Relaxed structures from a DFT study of Pt(MeCp)Me3 adsorbed on bare monoclinic HfO2(-111)

They can include metastable forms and reference structures, such as a clean host or a free molecule. Learned potentials proposed many of the starting structures, and made any amorphous part.

A slab (C9H16Hf36O72Pt), relaxed in r2SCAN+rVV10 with the first 36 atoms held:
134
Lattice="11.8704 0 0 -4.9449 11.0328 0 0 0 30" pbc="T T F"
O 7.925 3.174 5
O 2.319 6.852 5
O -3.286 10.529 5
O 10.59 0.415 5.448
O 4.985 4.093 5.448
O -0.62 7.771 5.448
O 4.385 0.5 5.553
O -1.22 4.177 5.553
O 5.045 7.855 5.553
O 8.164 0.628 5.949
Hf 9.442 2.306 5.904
O 2.559 4.306 5.949
Hf 3.837 5.984 5.904
O -3.046 7.983 5.949
Hf -1.768 9.662 5.904
O 1.771 1.988 6.135
O 8.036 5.665 6.135
O 2.431 9.343 6.135
Hf 3.791 2.556 6.16
Hf -1.815 6.234 6.16
Hf 4.451 9.911 6.16
Hf 6.25 0.095 6.445
Hf 0.579 0.316 6.425
Hf 0.645 3.773 6.445
Hf 6.844 3.994 6.425
Hf 6.91 7.45 6.445
Hf 1.239 7.671 6.425
O 5.826 2.099 6.943
O 0.221 5.776 6.943
O 6.486 9.454 6.943
O -0.571 2.208 7.154
O 5.695 5.886 7.154
O 0.089 9.564 7.154
O 8.513 3.061 7.492
O 2.908 6.738 7.492
O -2.697 10.416 7.492
O 3.737 2.901 8.13
O -1.869 6.574 8.13
O 4.398 10.245 8.132
O 6.639 0.179 8.495
O 1.031 3.859 8.498
O 7.297 7.537 8.496
O 0.227 0.262 8.733
O 6.491 3.94 8.734
O 0.886 7.618 8.735
Hf 5.485 2.024 9.03
Hf -0.12 5.705 9.044
Hf 6.147 9.375 9.033
O 4.213 0.432 9.182
O -1.389 4.106 9.202
O 4.871 7.786 9.198
Hf -0.286 2.238 9.268
Hf 5.981 5.919 9.271
Hf 0.373 9.595 9.273
Hf 8.54 3.536 9.497
Hf 2.931 7.207 9.505
Hf -2.67 10.898 9.495
O 9.641 1.666 9.566
O 4.045 5.348 9.582
O -1.565 9.033 9.585
Hf 8.373 0.077 9.739
Hf 2.763 3.762 9.746
Hf -2.832 7.431 9.748
O 1.765 1.844 10.04
O 8.03 5.514 10.044
O 2.423 9.189 10.047
O 7.218 1.913 10.277
O 1.621 5.596 10.284
O -3.987 9.275 10.279
O 4.51 2.875 10.643
O -1.106 6.563 10.64
O 5.182 10.24 10.648
O -0.266 2.686 11.28
O 6.026 6.425 11.271
O 0.412 10.115 11.274
O 8.832 3.552 11.607
O 3.222 7.242 11.636
O -2.391 10.947 11.615
O 8.04 0.002 11.831
O 2.419 3.685 11.841
O -3.169 7.362 11.848
Hf 1.417 1.785 12.338
Hf 7.612 1.999 12.33
Hf 7.677 5.458 12.336
Hf 2.073 9.139 12.326
Hf -3.601 9.374 12.326
Hf 2.009 5.683 12.366
O 0.858 7.481 12.531
Hf 4.474 3.224 12.607
O 6.493 3.788 12.614
Hf -1.15 6.9 12.635
Hf 5.126 10.576 12.618
O 0.22 0.122 12.661
O 0.057 5.15 12.749
Hf -1.194 3.478 12.847
O 6.36 8.837 12.845
O 5.708 1.475 12.87
Hf 5.089 7.149 12.86
Hf -0.528 10.829 12.868
O 9.47 1.602 13.243
O 3.95 5.253 13.157
O -1.747 8.997 13.216
O 3.266 1.689 13.339
O -2.356 5.326 13.316
O 3.927 9.04 13.327
O 0.339 2.629 13.776
O 6.605 6.278 13.772
O 0.978 9.923 13.772
H 1.618 4.759 14.658
H 1.859 6.582 14.661
H 0 7.607 14.822
H -1.448 6.495 15.053
C 1.862 5.653 15.25
C -0.65 7.08 15.528
H 2.855 5.533 15.684
H 1.619 2.523 15.792
H -1.044 3.155 15.992
H -1.125 7.849 16.138
H 1.607 8.138 16.431
Pt 0.418 5.765 16.707
C -0.667 3.708 16.838
C 1.696 2.627 16.875
H 2.694 2.979 17.14
H 1.569 1.632 17.312
C 1.43 7.477 17.28
C 0.643 3.545 17.393
H 9.487 4.994 17.472
C -1.374 4.65 17.643
H 2.385 7.19 17.721
H 0.829 8.008 18.019
C 0.736 4.396 18.529
C -0.516 5.081 18.688
H 1.6 4.493 19.17
H -0.765 5.785 19.466

A slab (C9H16Hf36O72Pt), relaxed in r2SCAN+rVV10 with the first 36 atoms held:
134
Lattice="11.8704 0 0 -4.9449 11.0328 0 0 0 30" pbc="T T F"
O 7.925 3.174 5
O 2.319 6.852 5
O -3.286 10.529 5
O 10.59 0.415 5.448
O 4.985 4.093 5.448
O -0.62 7.771 5.448
O 4.385 0.5 5.553
O -1.22 4.177 5.553
O 5.045 7.855 5.553
O 8.164 0.628 5.949
Hf 9.442 2.306 5.904
O 2.559 4.306 5.949
Hf 3.837 5.984 5.904
O -3.046 7.983 5.949
Hf -1.768 9.662 5.904
O 1.771 1.988 6.135
O 8.036 5.665 6.135
O 2.431 9.343 6.135
Hf 3.791 2.556 6.16
Hf -1.815 6.234 6.16
Hf 4.451 9.911 6.16
Hf 6.25 0.095 6.445
Hf 0.579 0.316 6.425
Hf 0.645 3.773 6.445
Hf 6.844 3.994 6.425
Hf 6.91 7.45 6.445
Hf 1.239 7.671 6.425
O 5.826 2.099 6.943
O 0.221 5.776 6.943
O 6.486 9.454 6.943
O -0.571 2.208 7.154
O 5.695 5.886 7.154
O 0.089 9.564 7.154
O 8.513 3.061 7.492
O 2.908 6.738 7.492
O -2.697 10.416 7.492
O 3.739 2.903 8.131
O -1.867 6.578 8.129
O 4.399 10.249 8.131
O 6.639 0.182 8.495
O 1.033 3.858 8.498
O 7.298 7.538 8.496
O 0.228 0.263 8.734
O 6.491 3.941 8.734
O 0.886 7.619 8.735
Hf 5.484 2.025 9.031
Hf -0.119 5.704 9.041
Hf 6.148 9.376 9.033
O 4.209 0.434 9.173
O -1.39 4.105 9.191
O 4.873 7.786 9.194
Hf -0.286 2.241 9.27
Hf 5.982 5.92 9.271
Hf 0.373 9.597 9.27
Hf 8.54 3.539 9.498
Hf 2.932 7.209 9.504
Hf -2.67 10.897 9.496
O 9.643 1.669 9.571
O 4.046 5.348 9.582
O -1.562 9.031 9.592
Hf 8.374 0.082 9.736
Hf 2.765 3.764 9.747
Hf -2.833 7.43 9.746
O 1.765 1.843 10.045
O 8.028 5.516 10.043
O 2.425 9.192 10.041
O 7.219 1.918 10.278
O 1.624 5.596 10.278
O -3.987 9.275 10.281
O 4.511 2.876 10.649
O -1.117 6.543 10.637
O 5.178 10.238 10.646
O -0.264 2.708 11.279
O 6.023 6.421 11.274
O 0.423 10.151 11.26
O 8.831 3.562 11.613
O 3.24 7.247 11.629
O -2.381 10.936 11.617
O 8.04 0.009 11.828
O 2.426 3.697 11.841
O -3.167 7.366 11.846
Hf 1.414 1.788 12.331
Hf 7.612 2.007 12.329
Hf 7.683 5.462 12.339
Hf 2.08 9.146 12.303
Hf -3.596 9.369 12.33
Hf 2.001 5.699 12.357
O 0.85 7.502 12.427
O 0.221 0.121 12.635
Hf 4.468 3.236 12.614
O 6.487 3.797 12.611
Hf -1.14 6.9 12.627
Hf 5.126 10.582 12.615
O 0.078 5.154 12.768
O 5.708 1.486 12.88
Hf -1.188 3.481 12.863
Hf 5.091 7.155 12.861
O 6.363 8.84 12.851
Hf -0.524 10.844 12.856
O 9.473 1.603 13.233
O 3.907 5.274 13.211
O -1.738 8.983 13.234
O 3.267 1.694 13.327
O -2.347 5.341 13.319
O 3.926 9.043 13.325
O 0.337 2.609 13.769
O 6.605 6.279 13.773
O 0.979 9.922 13.757
H 0.208 8.266 14.98
H 2.532 6.917 15.093
H 2.138 3.314 15.187
C 1.553 6.494 15.282
C 0.306 7.225 15.264
C -0.708 6.34 15.705
C 1.295 5.173 15.758
H -1.756 6.577 15.818
C 2.293 4.085 15.948
H 3.31 4.469 15.876
C -0.102 5.08 16.022
H -0.613 4.19 16.36
H 2.166 3.603 16.919
H 2.309 8.809 17.431
Pt 0.757 6.715 17.485
H 0.697 9.28 18.023
C 1.49 8.535 18.099
H 2.975 5.85 18.534
H -1.397 7.601 18.648
C 1.952 5.865 18.916
C -0.599 6.95 19.006
H 1.605 4.844 19.084
H 1.855 8.502 19.125
H -1.006 5.973 19.267
H 1.928 6.409 19.858
H -0.141 7.398 19.887

A slab (C9H16Hf36O72Pt), relaxed in r2SCAN+rVV10 with the first 36 atoms held:
134
Lattice="11.8704 0 0 -4.9449 11.0328 0 0 0 30" pbc="T T F"
O 7.925 3.174 5
O 2.319 6.852 5
O -3.286 10.529 5
O 10.59 0.415 5.448
O 4.985 4.093 5.448
O -0.62 7.771 5.448
O 4.385 0.5 5.553
O -1.22 4.177 5.553
O 5.045 7.855 5.553
O 8.164 0.628 5.949
Hf 9.442 2.306 5.904
O 2.559 4.306 5.949
Hf 3.837 5.984 5.904
O -3.046 7.983 5.949
Hf -1.768 9.662 5.904
O 1.771 1.988 6.135
O 8.036 5.665 6.135
O 2.431 9.343 6.135
Hf 3.791 2.556 6.16
Hf -1.815 6.234 6.16
Hf 4.451 9.911 6.16
Hf 6.25 0.095 6.445
Hf 0.579 0.316 6.425
Hf 0.645 3.773 6.445
Hf 6.844 3.994 6.425
Hf 6.91 7.45 6.445
Hf 1.239 7.671 6.425
O 5.826 2.099 6.943
O 0.221 5.776 6.943
O 6.486 9.454 6.943
O -0.571 2.208 7.154
O 5.695 5.886 7.154
O 0.089 9.564 7.154
O 8.513 3.061 7.492
O 2.908 6.738 7.492
O -2.697 10.416 7.492
O 3.736 2.891 8.127
O -1.869 6.566 8.13
O 4.395 10.252 8.131
O 6.639 0.182 8.499
O 1.028 3.86 8.496
O 7.298 7.535 8.496
O 0.225 0.264 8.733
O 6.491 3.939 8.734
O 0.886 7.617 8.731
Hf 5.492 2.022 9.034
Hf -0.119 5.699 9.032
Hf 6.146 9.38 9.027
O 4.22 0.427 9.205
O -1.394 4.107 9.207
O 4.875 7.785 9.192
Hf -0.288 2.243 9.282
Hf 5.977 5.916 9.272
Hf 0.375 9.592 9.274
Hf 8.536 3.528 9.506
Hf 2.935 7.219 9.501
Hf -2.671 10.895 9.497
O 9.644 1.67 9.582
O 4.038 5.35 9.578
O -1.57 9.024 9.567
Hf 2.763 3.757 9.733
Hf -2.837 7.435 9.736
Hf 8.366 0.081 9.752
O 1.763 1.838 10.04
O 8.028 5.511 10.042
O 2.424 9.193 10.044
O 7.224 1.921 10.292
O 1.616 5.6 10.278
O -3.989 9.277 10.274
O 4.501 2.885 10.623
O -1.082 6.569 10.641
O 5.172 10.233 10.636
O -0.245 2.733 11.289
O 6.01 6.406 11.28
O 0.388 10.031 11.289
O 8.814 3.579 11.647
O 3.223 7.25 11.623
O -2.38 10.925 11.616
O 2.43 3.682 11.826
O -3.176 7.358 11.82
O 3.066 11.026 11.841
Hf 1.413 1.783 12.343
Hf 7.684 5.455 12.32
Hf 2.006 5.684 12.331
Hf -3.595 9.355 12.327
Hf 7.621 2.004 12.374
Hf 2.075 9.14 12.359
O 0.236 0.103 12.65
Hf 4.457 3.22 12.586
O 6.458 3.794 12.585
Hf -1.135 6.905 12.609
Hf 5.136 10.565 12.597
O 0.887 7.468 12.664
O 5.669 1.464 12.757
O 0.096 5.152 12.846
O 6.371 8.812 12.842
Hf -1.19 3.467 12.893
Hf 5.084 7.14 12.875
Hf -0.532 10.827 12.86
O 9.581 1.549 13.069
O 3.866 5.28 13.229
O -1.74 8.953 13.232
O 3.266 1.684 13.336
O -2.331 5.388 13.316
O 3.934 9.033 13.343
O 0.349 2.603 13.786
O 6.599 6.249 13.777
O 0.996 9.983 13.786
H 6.385 1.977 15.09
H 7.707 4.34 15.08
C 7.438 2.126 15.278
C 8.138 3.368 15.284
H -0.326 1.018 15.44
C 8.355 1.108 15.722
C 9.486 3.112 15.684
H 8.125 0.054 15.795
H -1.605 3.853 15.813
C 9.614 1.705 15.953
C 10.874 1 16.306
H 5.735 11.002 16.605
H -0.467 1.503 17.119
Pt 8.064 2.619 17.501
H 5.763 1.527 18.016
H 6.295 4.482 18.001
H 7.938 5.173 17.996
C 7.322 4.341 18.34
C 6.656 1.646 18.632
H 7.045 0.666 18.911
H 9.742 1.506 19.138
H 9.992 3.276 19.123
C 9.248 2.479 19.164
H 7.34 4.304 19.428
H 6.402 2.205 19.531
H 8.674 2.569 20.085

A slab (C9H16Hf36O72Pt), relaxed in r2SCAN+rVV10 with the first 36 atoms held:
134
Lattice="11.8704 0 0 -4.9449 11.0328 0 0 0 30" pbc="T T F"
O 7.925 3.174 5
O 2.319 6.852 5
O -3.286 10.529 5
O 10.59 0.415 5.448
O 4.985 4.093 5.448
O -0.62 7.771 5.448
O 4.385 0.5 5.553
O -1.22 4.177 5.553
O 5.045 7.855 5.553
O 8.164 0.628 5.949
Hf 9.442 2.306 5.904
O 2.559 4.306 5.949
Hf 3.837 5.984 5.904
O -3.046 7.983 5.949
Hf -1.768 9.662 5.904
O 1.771 1.988 6.135
O 8.036 5.665 6.135
O 2.431 9.343 6.135
Hf 3.791 2.556 6.16
Hf -1.815 6.234 6.16
Hf 4.451 9.911 6.16
Hf 6.25 0.095 6.445
Hf 0.579 0.316 6.425
Hf 0.645 3.773 6.445
Hf 6.844 3.994 6.425
Hf 6.91 7.45 6.445
Hf 1.239 7.671 6.425
O 5.826 2.099 6.943
O 0.221 5.776 6.943
O 6.486 9.454 6.943
O -0.571 2.208 7.154
O 5.695 5.886 7.154
O 0.089 9.564 7.154
O 8.513 3.061 7.492
O 2.908 6.738 7.492
O -2.697 10.416 7.492
O 3.735 2.885 8.132
O -1.867 6.573 8.129
O 4.394 10.247 8.134
O 6.639 0.181 8.498
O 1.032 3.855 8.495
O 7.293 7.537 8.498
O 0.226 0.264 8.731
O 6.49 3.938 8.733
O 0.888 7.617 8.735
Hf 5.488 2.02 9.033
Hf -0.119 5.699 9.031
Hf 6.139 9.385 9.044
O 4.215 0.43 9.199
O -1.391 4.11 9.193
O 4.876 7.783 9.214
Hf -0.289 2.238 9.273
Hf 5.978 5.915 9.273
Hf 0.377 9.596 9.271
Hf 8.538 3.543 9.495
Hf 2.933 7.21 9.5
Hf -2.671 10.891 9.499
O 9.64 1.679 9.576
O 4.032 5.341 9.561
O -1.562 9.025 9.577
Hf 2.767 3.75 9.741
Hf -2.84 7.434 9.738
Hf 8.383 0.076 9.758
O 1.758 1.834 10.049
O 8.027 5.522 10.035
O 2.424 9.191 10.052
O 7.221 1.917 10.281
O 1.61 5.585 10.278
O -3.98 9.276 10.272
O 4.52 2.885 10.649
O -1.091 6.557 10.643
O 5.174 10.258 10.649
O -0.262 2.725 11.283
O 5.986 6.339 11.289
O 0.404 10.082 11.279
O 8.811 3.591 11.612
O 3.212 7.221 11.608
O -2.384 10.922 11.624
O 2.425 3.672 11.834
O -3.183 7.355 11.831
O 8.041 0.006 11.858
Hf 1.403 1.777 12.342
Hf 7.603 2.019 12.327
Hf 7.671 5.462 12.348
Hf 1.999 5.672 12.331
Hf 2.067 9.13 12.336
Hf -3.604 9.359 12.327
O 0.217 0.104 12.616
Hf 4.458 3.217 12.621
Hf -1.141 6.898 12.61
O 0.878 7.463 12.633
O 6.48 3.794 12.674
O 6.33 8.806 12.713
Hf 5.114 10.562 12.666
O 5.691 1.474 12.842
Hf -1.203 3.473 12.866
O 0.091 5.147 12.851
Hf 5.064 7.144 12.86
Hf -0.524 10.823 12.866
O 9.45 1.657 13.229
O 3.858 5.269 13.241
O -1.712 8.944 13.204
O 3.259 1.679 13.334
O -2.341 5.365 13.334
O 3.915 8.993 13.291
O 0.303 2.573 13.782
O 6.606 6.312 13.783
O 0.995 9.954 13.776
H 7.753 8.263 14.83
H 11.122 0.662 15.022
H -3.639 10.01 14.963
C 7.696 9.178 15.434
C 5.659 10.804 15.364
H 8.487 0.472 15.675
C 6.27 9.542 15.669
C 4.277 10.722 15.777
C 5.274 8.694 16.224
C 4.045 9.43 16.287
H -3.64 8.967 16.363
H 5.423 7.665 16.517
H 3.094 9.052 16.628
Pt 5.542 10.511 17.71
H 1.154 0.022 17.929
H 10.813 2.058 17.905
H 9.163 1.614 18.425
C 10.221 1.357 18.495
C -4.484 10.555 18.61
H -4.156 9.527 18.781
H 10.533 1.408 19.537
H 4.852 8.763 19.505
C 4.827 9.854 19.515
H 0.454 0.054 19.56
H 3.8 10.2 19.634
H 5.43 10.221 20.344

The free adsorbate (C9H16Pt), relaxed in r2SCAN+rVV10:
26
C9H16Pt
Pt -0.148 0.49 -0.039
C -1.291 -1.531 0.121
C 0.027 -1.759 0.616
C 1.029 -2.699 0.04
C 0.206 -0.942 1.767
C -1.015 -0.226 1.999
C -1.933 -0.591 0.99
H -1.735 -2.018 -0.734
H 2.046 -2.393 0.284
H 0.941 -2.756 -1.045
H 0.88 -3.706 0.439
H 1.097 -0.898 2.374
H -1.196 0.474 2.8
H -2.938 -0.213 0.881
C 1.319 0.413 -1.476
H 2.196 -0.074 -1.044
H 1.603 1.404 -1.826
H 0.956 -0.172 -2.323
C 0.723 2.27 0.524
H 1.707 2.071 0.95
H 0.09 2.747 1.274
H 0.833 2.945 -0.324
C -1.201 1.641 -1.382
H -1.865 0.987 -1.951
H -1.794 2.379 -0.839
H -0.537 2.158 -2.073
